Relaxed structures from a DFT study of B on Si's site at the Frank partial of interstitial type in Si (Fd-3m)

They can include metastable forms and reference structures, such as a clean host or a free molecule. Learned potentials proposed many of the starting structures, and made any amorphous part.

The defect in the dipole's cell (BSi623, charge -1), relaxed in r2SCAN:
624
Lattice="20.0514 -20.3168 -0.0005 20.2121 20.3168 -0.0013 0 0 15.3992" pbc="T T T"
Si 25.358 -12.387 0.02
Si 18.646 -9.766 0.019
Si 14.114 -9.171 0.004
Si 20.895 -9.012 0.039
Si 14.132 -6.778 0.042
Si 25.562 6.785 0.042
Si 18.794 9.027 0.039
Si 25.578 9.178 0.002
Si 21.043 9.774 0.017
Si 14.334 12.406 0.019
Si 16.606 12.986 -0.003
Si 25.376 -10.042 0.058
Si 27.661 -9.507 0.103
Si 27.664 -7.122 0.119
Si 20.922 -6.66 0.079
Si 29.928 -6.532 0.13
Si 23.202 -5.968 0.1
Si 16.367 -5.902 0.067
Si 23.248 -3.592 0.139
Si 16.381 -3.52 0.118
Si 11.798 -2.815 0.12
Si 18.66 -2.738 0.128
Si 21.036 2.752 0.128
Si 27.903 2.82 0.121
Si 23.315 3.531 0.117
Si 16.45 3.607 0.14
Si 23.327 5.912 0.066
Si 16.492 5.984 0.099
Si 9.776 6.567 0.132
Si 18.771 6.675 0.079
Si 12.039 7.151 0.119
Si 12.036 9.534 0.103
Si 14.321 10.064 0.056
Si 29.963 -4.132 0.174
Si 25.535 -2.881 0.166
Si 18.711 -0.365 0.192
Si 20.987 0.379 0.192
Si 14.163 2.897 0.168
Si 9.756 4.168 0.177
Si 25.536 -0.459 0.276
Si 14.173 0.474 0.28
Si 11.913 -0.295 0.425
Si 27.803 0.305 0.427
Si 8.296 -1.341 1.471
Si 31.427 1.347 1.478
Si 6.008 -1.137 1.597
Si 33.69 0.886 1.603
Si 19.74 -19.148 1.75
Si 35.564 -1.821 1.727
B 33.722 -1.094 1.654
Si 5.952 1.126 1.655
Si 3.842 1.956 1.738
Si 37.802 1.968 1.732
Si 22.081 18.349 1.73
Si 19.934 19.158 1.748
Si 17.561 -16.008 1.836
Si 6.383 -4.769 1.839
Si 8.502 -3.637 1.839
Si 31.205 3.634 1.837
Si 33.306 4.777 1.841
Si 22.126 16.008 1.833
Si 24.116 -16.061 1.869
Si 19.752 -15.207 1.854
Si 13.08 -13.216 1.868
Si 26.442 -13.248 1.944
Si 19.752 -12.876 1.897
Si 15.261 -12.239 1.888
Si 21.986 -12.144 1.919
Si 15.271 -9.881 1.925
Si 10.808 -9.582 1.891
Si 17.499 -9.022 1.946
Si 10.855 -7.202 1.887
Si 33.335 -4.743 1.892
Si 35.601 -4.155 1.861
Si 6.36 4.742 1.897
Si 28.841 7.205 1.888
Si 22.192 9.033 1.945
Si 28.886 9.584 1.89
Si 24.421 9.888 1.924
Si 17.698 12.166 1.918
Si 24.428 12.246 1.886
Si 19.935 12.888 1.896
Si 26.612 13.221 1.865
Si 13.253 13.258 1.944
Si 19.93 15.219 1.852
Si 28.741 -10.432 2.031
Si 22.011 -9.808 1.961
Si 24.286 -9.177 1.985
Si 31.002 -7.48 2.04
Si 24.312 -6.814 2.021
Si 17.518 -6.659 1.988
Si 26.592 -6.19 2.046
Si 12.976 -6.036 1.971
Si 19.78 -5.882 2.007
Si 12.966 -3.598 2.035
Si 19.814 -3.518 2.049
Si 15.226 -2.737 2.05
Si 24.471 2.748 2.049
Si 19.882 3.532 2.049
Si 26.732 3.605 2.034
Si 19.913 5.896 2.007
Si 26.719 6.042 1.97
Si 13.106 6.213 2.047
Si 22.176 6.67 1.987
Si 15.386 6.833 2.021
Si 8.693 7.504 2.041
Si 15.407 9.196 1.985
Si 17.681 9.829 1.96
Si 10.953 10.457 2.031
Si 26.633 -3.784 2.081
Si 28.91 -3.132 2.13
Si 22.102 -2.786 2.067
Si 22.131 -0.409 2.123
Si 17.57 0.423 2.124
Si 17.594 2.8 2.068
Si 10.79 3.159 2.136
Si 13.069 3.804 2.083
Si 15.303 -0.34 2.177
Si 24.4 0.352 2.173
Si 28.843 -0.698 2.429
Si 10.876 0.719 2.426
Si 32.693 -1.531 3.341
Si 8.824 -0.071 3.333
Si 30.911 0.05 3.323
Si 5.03 -1.927 3.545
Si 34.63 1.886 3.497
Si 2.874 -1.159 3.645
Si 36.781 -1.154 3.604
Si 36.797 1.159 3.649
Si 7.153 1.596 3.574
Si 20.755 -18.344 3.678
Si 2.842 1.155 3.662
Si 34.504 4.181 3.739
Si 18.88 18.359 3.653
Si 20.83 -16.002 3.774
Si 23.047 -15.261 3.796
Si 16.454 -15.249 3.762
Si 16.424 -12.924 3.807
Si 23.08 -12.946 3.841
Si 18.636 -12.108 3.825
Si 11.954 -10.241 3.818
Si 9.706 -6.546 3.803
Si 5.179 -4.217 3.755
Si 9.726 -4.154 3.787
Si 32.282 -3.795 3.782
Si 7.444 3.883 3.819
Si 29.975 4.154 3.782
Si 29.989 6.545 3.802
Si 32.122 7.711 3.796
Si 27.74 10.244 3.816
Si 21.046 12.114 3.824
Si 27.783 12.609 3.795
Si 23.26 12.921 3.807
Si 16.606 12.988 3.831
Si 23.222 15.243 3.764
Si 16.624 15.307 3.774
Si 18.848 16.018 3.768
Si 25.359 -12.385 3.87
Si 25.378 -10.04 3.908
Si 18.646 -9.765 3.867
Si 14.114 -9.171 3.853
Si 20.895 -9.012 3.888
Si 14.133 -6.778 3.892
Si 20.922 -6.66 3.928
Si 23.202 -5.968 3.949
Si 16.367 -5.902 3.917
Si 23.327 5.912 3.916
Si 16.492 5.984 3.949
Si 18.771 6.674 3.928
Si 25.562 6.785 3.891
Si 18.794 9.027 3.887
Si 25.578 9.178 3.852
Si 21.043 9.774 3.867
Si 14.321 10.063 3.909
Si 14.334 12.405 3.868
Si 27.663 -9.503 3.951
Si 27.669 -7.117 3.967
Si 29.934 -6.522 3.978
Si 29.971 -4.117 4.016
Si 23.248 -3.591 3.989
Si 16.382 -3.52 3.968
Si 25.534 -2.881 4.014
Si 11.798 -2.815 3.97
Si 18.66 -2.738 3.978
Si 18.712 -0.365 4.042
Si 20.988 0.379 4.041
Si 21.036 2.752 3.978
Si 27.9 2.822 3.969
Si 14.163 2.897 4.018
Si 23.315 3.531 3.967
Si 16.45 3.607 3.99
Si 9.756 4.168 4.026
Si 9.776 6.566 3.981
Si 12.039 7.151 3.969
Si 12.037 9.534 3.951
Si 25.53 -0.459 4.126
Si 14.173 0.474 4.13
Si 11.913 -0.296 4.276
Si 27.791 0.31 4.273
Si 8.297 -1.341 5.322
Si 31.404 1.329 5.313
Si 6.009 -1.136 5.446
Si 33.722 -1.132 5.42
Si 33.693 1.131 5.437
Si 5.952 1.126 5.504
Si 19.74 -19.149 5.597
Si 35.844 -1.924 5.576
Si 3.843 1.956 5.587
Si 37.806 1.976 5.577
Si 22.062 18.352 5.571
Si 19.907 19.156 5.578
Si 24.117 -16.06 5.718
Si 17.556 -16 5.683
Si 19.751 -15.206 5.702
Si 13.082 -13.229 5.712
Si 19.752 -12.875 5.746
Si 15.261 -12.241 5.735
Si 10.808 -9.581 5.742
Si 10.854 -7.201 5.738
Si 6.383 -4.769 5.689
Si 33.331 -4.702 5.72
Si 35.628 -4.226 5.714
Si 8.502 -3.638 5.689
Si 31.192 3.626 5.683
Si 6.361 4.743 5.747
Si 33.311 4.758 5.678
Si 28.842 7.204 5.736
Si 28.886 9.584 5.74
Si 24.428 12.245 5.736
Si 19.934 12.89 5.744
Si 26.612 13.221 5.715
Si 19.928 15.221 5.697
Si 22.123 16.01 5.681
Si 26.442 -13.247 5.794
Si 21.986 -12.144 5.768
Si 15.271 -9.883 5.774
Si 22.011 -9.808 5.81
Si 24.286 -9.177 5.835
Si 17.499 -9.023 5.796
Si 17.518 -6.66 5.837
Si 12.976 -6.037 5.821
Si 26.719 6.043 5.82
Si 22.176 6.67 5.837
Si 22.192 9.032 5.795
Si 15.407 9.196 5.835
Si 17.68 9.832 5.807
Si 24.421 9.888 5.774
Si 17.696 12.17 5.759
Si 13.253 13.285 5.785
Si 28.742 -10.43 5.879
Si 31.005 -7.476 5.886
Si 24.311 -6.814 5.87
Si 26.591 -6.191 5.895
Si 19.78 -5.882 5.857
Si 26.633 -3.784 5.929
Si 12.966 -3.598 5.885
Si 19.814 -3.518 5.899
Si 22.102 -2.786 5.917
Si 15.226 -2.737 5.9
Si 24.471 2.749 5.899
Si 17.594 2.8 5.918
Si 19.882 3.532 5.899
Si 26.732 3.606 5.884
Si 13.069 3.804 5.933
Si 19.913 5.896 5.857
Si 13.106 6.213 5.897
Si 15.386 6.832 5.872
Si 8.694 7.505 5.89
Si 10.956 10.459 5.879
Si 28.911 -3.135 5.977
Si 22.129 -0.409 5.974
Si 15.304 -0.341 6.027
Si 17.571 0.423 5.974
Si 24.397 0.352 6.025
Si 10.79 3.159 5.986
Si 28.822 -0.7 6.275
Si 10.875 0.718 6.276
Si 8.823 -0.071 7.184
Si 30.874 0.078 7.186
Si 5.023 -1.926 7.39
Si 32.55 -1.585 7.384
Si 7.152 1.597 7.425
Si 34.652 1.924 7.392
Si 20.756 -18.346 7.525
Si 2.865 -1.159 7.487
Si 36.835 -1.141 7.509
Si 2.842 1.154 7.511
Si 36.811 1.171 7.498
Si 18.921 18.358 7.526
Si 20.828 -16.003 7.622
Si 23.045 -15.263 7.645
Si 16.462 -15.236 7.615
Si 5.178 -4.215 7.603
Si 9.726 -4.154 7.638
Si 29.973 4.153 7.633
Si 34.508 4.215 7.602
Si 32.125 7.705 7.641
Si 27.783 12.609 7.645
Si 23.221 15.244 7.612
Si 16.64 15.282 7.64
Si 18.857 16.016 7.621
Si 16.428 -12.914 7.657
Si 23.077 -12.949 7.69
Si 25.356 -12.389 7.719
Si 18.64 -12.103 7.675
Si 11.956 -10.245 7.665
Si 18.648 -9.762 7.717
Si 14.115 -9.172 7.702
Si 20.896 -9.01 7.738
Si 14.133 -6.779 7.742
Si 9.706 -6.546 7.653
Si 32.251 -3.866 7.657
Si 7.443 3.883 7.669
Si 29.99 6.544 7.65
Si 25.563 6.785 7.742
Si 18.793 9.029 7.735
Si 25.578 9.178 7.702
Si 21.043 9.774 7.716
Si 27.74 10.243 7.666
Si 21.045 12.115 7.673
Si 14.332 12.415 7.713
Si 23.259 12.922 7.655
Si 16.613 12.968 7.688
Si 25.373 -10.045 7.757
Si 27.657 -9.512 7.801
Si 27.656 -7.129 7.817
Si 20.923 -6.658 7.778
Si 29.92 -6.544 7.827
Si 23.202 -5.968 7.799
Si 16.367 -5.902 7.766
Si 23.248 -3.591 7.839
Si 16.382 -3.521 7.818
Si 11.798 -2.816 7.82
Si 18.661 -2.738 7.828
Si 21.036 2.752 7.828
Si 27.898 2.822 7.82
Si 23.316 3.531 7.818
Si 16.45 3.607 7.84
Si 23.327 5.912 7.766
Si 16.492 5.984 7.8
Si 9.776 6.567 7.83
Si 18.771 6.676 7.777
Si 12.039 7.151 7.818
Si 12.036 9.535 7.8
Si 14.32 10.069 7.755
Si 29.94 -4.147 7.87
Si 25.535 -2.882 7.865
Si 18.712 -0.365 7.892
Si 20.988 0.379 7.892
Si 14.163 2.897 7.867
Si 9.756 4.169 7.876
Si 25.525 -0.46 7.98
Si 14.173 0.474 7.979
Si 11.913 -0.296 8.125
Si 27.786 0.306 8.128
Si 8.288 -1.342 9.171
Si 31.393 1.341 9.18
Si 5.998 -1.136 9.296
Si 33.68 1.139 9.299
Si 19.748 -19.147 9.449
Si 35.839 -1.939 9.435
Si 33.724 -1.123 9.355
Si 5.95 1.126 9.354
Si 3.84 1.955 9.438
Si 37.814 1.98 9.431
Si 22.082 18.351 9.43
Si 19.936 19.159 9.447
Si 17.559 -15.996 9.535
Si 6.382 -4.769 9.539
Si 8.5 -3.637 9.538
Si 31.19 3.638 9.539
Si 33.308 4.77 9.539
Si 22.128 16.009 9.533
Si 24.114 -16.062 9.568
Si 19.753 -15.206 9.553
Si 13.08 -13.22 9.567
Si 26.441 -13.249 9.644
Si 19.753 -12.874 9.597
Si 15.261 -12.238 9.587
Si 21.987 -12.144 9.619
Si 15.271 -9.881 9.625
Si 10.81 -9.586 9.591
Si 17.499 -9.022 9.646
Si 10.856 -7.205 9.587
Si 33.328 -4.722 9.591
Si 35.625 -4.24 9.565
Si 6.359 4.741 9.597
Si 28.844 7.201 9.587
Si 22.191 9.034 9.645
Si 28.887 9.581 9.59
Si 24.42 9.889 9.624
Si 17.7 12.162 9.617
Si 24.426 12.247 9.585
Si 19.936 12.888 9.595
Si 26.611 13.221 9.565
Si 13.252 13.269 9.642
Si 19.933 15.219 9.551
Si 28.739 -10.433 9.73
Si 22.01 -9.808 9.66
Si 24.285 -9.179 9.685
Si 31 -7.482 9.738
Si 24.309 -6.815 9.721
Si 17.518 -6.659 9.688
Si 26.589 -6.195 9.746
Si 12.976 -6.038 9.67
Si 19.781 -5.882 9.707
Si 12.966 -3.599 9.735
Si 19.814 -3.518 9.749
Si 15.226 -2.738 9.75
Si 19.882 3.533 9.749
Si 26.732 3.604 9.737
Si 19.912 5.898 9.706
Si 26.72 6.042 9.671
Si 13.105 6.214 9.746
Si 22.176 6.671 9.687
Si 15.385 6.835 9.72
Si 8.693 7.503 9.741
Si 15.405 9.201 9.684
Si 17.682 9.827 9.66
Si 10.954 10.454 9.729
Si 26.628 -3.787 9.782
Si 28.907 -3.144 9.833
Si 22.103 -2.786 9.767
Si 22.13 -0.409 9.825
Si 17.57 0.423 9.824
Si 24.471 2.748 9.75
Si 17.594 2.8 9.767
Si 10.79 3.159 9.836
Si 13.069 3.805 9.783
Si 15.303 -0.341 9.877
Si 24.398 0.352 9.879
Si 28.825 -0.707 10.128
Si 10.874 0.718 10.124
Si 8.822 -0.071 11.031
Si 30.874 0.078 11.051
Si 5.023 -1.926 11.247
Si 32.547 -1.583 11.315
Si 36.811 1.17 11.343
Si 7.152 1.596 11.274
Si 34.653 1.925 11.25
Si 20.756 -18.346 11.382
Si 2.865 -1.159 11.353
Si 36.835 -1.141 11.361
Si 2.842 1.154 11.364
Si 18.921 18.358 11.379
Si 20.827 -16.003 11.475
Si 23.044 -15.263 11.496
Si 16.462 -15.235 11.467
Si 16.428 -12.913 11.509
Si 23.077 -12.949 11.541
Si 18.64 -12.103 11.526
Si 11.956 -10.246 11.519
Si 9.706 -6.546 11.501
Si 5.178 -4.216 11.455
Si 9.725 -4.154 11.486
Si 32.251 -3.869 11.519
Si 7.443 3.882 11.518
Si 29.973 4.153 11.492
Si 34.508 4.215 11.458
Si 29.99 6.544 11.504
Si 32.126 7.704 11.499
Si 27.74 10.244 11.515
Si 21.045 12.116 11.525
Si 27.782 12.609 11.493
Si 23.259 12.922 11.507
Si 16.612 12.968 11.54
Si 23.221 15.244 11.465
Si 16.64 15.282 11.496
Si 18.857 16.016 11.472
Si 25.356 -12.39 11.57
Si 25.373 -10.046 11.608
Si 18.648 -9.762 11.568
Si 14.115 -9.173 11.554
Si 20.896 -9.01 11.589
Si 14.133 -6.779 11.592
Si 20.923 -6.659 11.628
Si 23.202 -5.968 11.649
Si 16.367 -5.902 11.617
Si 23.327 5.912 11.616
Si 16.492 5.985 11.648
Si 18.771 6.676 11.629
Si 25.563 6.785 11.592
Si 18.793 9.029 11.59
Si 25.578 9.178 11.551
Si 21.043 9.775 11.567
Si 14.319 10.069 11.608
Si 14.332 12.414 11.572
Si 27.657 -9.513 11.652
Si 27.655 -7.131 11.668
Si 29.919 -6.548 11.679
Si 29.939 -4.152 11.724
Si 23.248 -3.591 11.689
Si 16.382 -3.521 11.667
Si 25.535 -2.882 11.718
Si 11.797 -2.815 11.669
Si 18.66 -2.739 11.678
Si 18.711 -0.366 11.742
Si 20.987 0.379 11.742
Si 21.036 2.752 11.678
Si 27.901 2.818 11.672
Si 14.163 2.897 11.717
Si 23.315 3.531 11.668
Si 16.45 3.608 11.689
Si 9.756 4.168 11.726
Si 9.775 6.567 11.681
Si 12.039 7.151 11.668
Si 12.036 9.534 11.652
Si 25.533 -0.46 11.833
Si 14.173 0.474 11.829
Si 11.912 -0.296 11.974
Si 27.8 0.3 11.988
Si 8.297 -1.341 13.02
Si 6.009 -1.136 13.146
Si 31.403 1.329 13.051
Si 5.952 1.126 13.205
Si 33.694 1.135 13.163
Si 19.739 -19.148 13.302
Si 35.842 -1.925 13.293
Si 33.718 -1.126 13.29
Si 3.842 1.956 13.289
Si 37.806 1.978 13.284
Si 22.062 18.352 13.289
Si 19.908 19.156 13.316
Si 24.117 -16.061 13.418
Si 17.556 -15.999 13.388
Si 19.75 -15.206 13.405
Si 13.083 -13.23 13.422
Si 19.752 -12.875 13.447
Si 15.261 -12.241 13.439
Si 10.808 -9.582 13.44
Si 10.854 -7.202 13.436
Si 6.383 -4.769 13.388
Si 35.627 -4.227 13.416
Si 8.502 -3.637 13.388
Si 31.192 3.627 13.395
Si 6.361 4.742 13.447
Si 33.312 4.757 13.401
Si 28.842 7.204 13.438
Si 28.886 9.584 13.44
Si 24.428 12.246 13.435
Si 19.934 12.89 13.447
Si 26.612 13.221 13.414
Si 19.929 15.221 13.405
Si 22.124 16.01 13.385
Si 26.442 -13.248 13.494
Si 21.986 -12.144 13.469
Si 15.271 -9.883 13.476
Si 22.01 -9.809 13.511
Si 24.285 -9.179 13.535
Si 17.499 -9.023 13.496
Si 17.518 -6.66 13.538
Si 12.976 -6.037 13.52
Si 33.33 -4.707 13.457
Si 26.719 6.042 13.52
Si 22.176 6.67 13.537
Si 22.191 9.033 13.495
Si 15.407 9.196 13.534
Si 17.68 9.832 13.513
Si 24.421 9.888 13.473
Si 17.696 12.17 13.475
Si 13.252 13.281 13.498
Si 28.741 -10.432 13.58
Si 31.003 -7.479 13.59
Si 24.31 -6.815 13.571
Si 26.59 -6.194 13.597
Si 19.78 -5.883 13.557
Si 26.631 -3.787 13.632
Si 12.966 -3.598 13.584
Si 19.814 -3.518 13.599
Si 22.102 -2.786 13.617
Si 15.226 -2.737 13.599
Si 24.471 2.748 13.599
Si 17.594 2.8 13.617
Si 19.882 3.532 13.599
Si 26.733 3.604 13.586
Si 13.069 3.805 13.632
Si 19.913 5.897 13.556
Si 13.106 6.213 13.597
Si 15.386 6.832 13.57
Si 8.693 7.504 13.591
Si 10.955 10.457 13.58
Si 28.91 -3.144 13.686
Si 22.129 -0.409 13.674
Si 15.303 -0.34 13.726
Si 17.57 0.423 13.674
Si 24.397 0.352 13.727
Si 10.79 3.159 13.686
Si 28.86 -0.712 13.988
Si 10.875 0.719 13.975
Si 8.824 -0.071 14.883
Si 30.926 0.039 14.924
Si 5.03 -1.927 15.092
Si 7.153 1.596 15.124
Si 20.755 -18.344 15.23
Si 2.874 -1.159 15.195
Si 2.841 1.155 15.212
Si 36.799 1.161 15.191
Si 34.625 1.882 15.15
Si 20.83 -16.002 15.324
Si 16.452 -15.25 15.321
Si 23.046 -15.261 15.346
Si 5.179 -4.217 15.304
Si 9.726 -4.154 15.336
Si 36.785 -1.151 15.259
Si 29.973 4.155 15.341
Si 34.501 4.18 15.322
Si 32.122 7.71 15.345
Si 27.783 12.609 15.344
Si 23.222 15.243 15.314
Si 18.85 16.017 15.325
Si 18.882 18.359 15.25
Si 16.423 -12.925 15.359
Si 23.079 -12.947 15.391
Si 18.636 -12.108 15.376
Si 11.954 -10.242 15.366
Si 9.706 -6.545 15.352
Si 32.276 -3.824 15.387
Si 32.692 -1.537 15.358
Si 7.444 3.882 15.368
Si 29.988 6.545 15.353
Si 27.74 10.244 15.365
Si 21.046 12.115 15.374
Si 23.26 12.921 15.356
Si 16.627 15.306 15.361
